Relaxed crystal structures

Ba2Ge2Se5 (Pnma), relaxed in r2SCAN+rVV10:
{"group": "Pnma", "cell": {"a": 12.622, "b": 9.143, "c": 9.167}, "sites": [["Ba", "8d", 0.177, 0.0052, 0.1221], ["Ge", "4c", 0.4021, 0.25, 0.3191], ["Ge", "4c", 0.4638, 0.25, 0.9732], ["Se", "4c", 0.0058, 0.25, 0.9708], ["Se", "4c", 0.2216, 0.25, 0.3871], ["Se", "4c", 0.2821, 0.25, 0.8806], ["Se", "8d", 0.059, 0.5427, 0.6743]]}

Co2Ge3Se3 (R-3), relaxed in r2SCAN+rVV10:
{"group": "R-3", "cell": {"a": 11.676, "c": 14.332}, "sites": [["Co", "6c", 0, 0, 0.2499], ["Co", "18f", 0.1673, 0.3343, 0.0814], ["Ge", "18f", 0.8369, 0.0039, 0.1603], ["Ge", "18f", 0.9426, 0.2135, 0.5566], ["Se", "18f", 0.9344, 0.2137, 0.0661], ["Se", "18f", 0.8382, 0.0185, 0.6657]]}

GeIr2Se3 (P21), relaxed in r2SCAN+rVV10:
{"group": "P2_1", "cell": {"a": 5.988, "b": 5.964, "c": 5.971, "beta": 91.78}, "sites": [["Ir", "2a", 0.2483, 0.0026, 0.0045], ["Ir", "2a", 0.7544, 0, 0.5021], ["Ge", "2a", 0.8757, 0.624, 0.6181], ["Se", "2a", 0.6309, 0.3861, 0.3848], ["Se", "2a", 0.1276, 0.6243, 0.1273], ["Se", "2a", 0.366, 0.3823, 0.8747]]}

GeOsSe (P21/c), relaxed in r2SCAN+rVV10:
{"group": "P2_1/c", "cell": {"a": 6.266, "b": 6.259, "c": 6.239, "beta": 121.89}, "sites": [["Os", "4e", 0.2425, -0.0032, 0.2394], ["Ge", "4e", 0.3454, 0.3438, 0.1512], ["Se", "4e", 0.1637, 0.6203, 0.3247]]}

GeIr2Se3 (R-3), no spin, relaxed in r2SCAN+rVV10:
{"group": "R-3", "cell": {"a": 8.515, "c": 10.254}, "sites": [["Ir", "3a", 0, 0, 0], ["Ir", "9e", 0.5, 0, 0], ["Ge", "6c", 0, 0, 0.3832], ["Se", "18f", 0.9229, 0.3372, 0.2084]]}

GeIr2Se2S (P21), relaxed in r2SCAN+rVV10:
{"group": "P2_1", "cell": {"a": 5.903, "b": 5.886, "c": 5.896, "beta": 91}, "sites": [["Ir", "2a", 0.2498, -0.002, -0.0021], ["Ir", "2a", 0.7456, 0.0028, 0.5023], ["Ge", "2a", 0.8698, 0.6191, 0.6135], ["S", "2a", 0.6343, 0.3867, 0.3891], ["Se", "2a", 0.1295, 0.6209, 0.1268], ["Se", "2a", 0.3683, 0.3811, 0.8751]]}

Cu2GeSe3 (Imm2), relaxed in r2SCAN+rVV10:
{"group": "Imm2", "cell": {"a": 11.672, "b": 3.967, "c": 5.509}, "sites": [["Ge", "2a", 0, 0, 0], ["Cu", "4c", 0.333, 0, 0.0295], ["Se", "2b", 0, 0.5, 0.275], ["Se", "4c", 0.1703, 0, 0.7662]]}

GeIr2Se2S (Pc), relaxed in r2SCAN+rVV10:
{"group": "Pc", "cell": {"a": 5.896, "b": 5.893, "c": 5.895, "beta": 91.1}, "sites": [["Ir", "2a", 0, 0.2525, 0], ["Ir", "2a", 0.4954, 0.7463, 0.0013], ["Ge", "2a", 0.6116, 0.8694, 0.6196], ["S", "2a", 0.3861, 0.6355, 0.3859], ["Se", "2a", 0.1233, 0.13, 0.3808], ["Se", "2a", 0.8714, 0.3706, 0.6192]]}

GeIr2Se2S (Pc), relaxed in r2SCAN+rVV10:
{"group": "Pc", "cell": {"a": 6.093, "b": 5.906, "c": 6.085, "beta": 103.9}, "sites": [["Ir", "2a", 0.25, 0.746, 0.25], ["Ir", "2a", 0.7569, 0.7488, 0.753], ["Ge", "2a", 0.3516, 0.1264, 0.144], ["S", "2a", 0.1609, 0.3703, 0.3448], ["Se", "2a", 0.6406, 0.3768, 0.8558], ["Se", "2a", 0.867, 0.1225, 0.647]]}
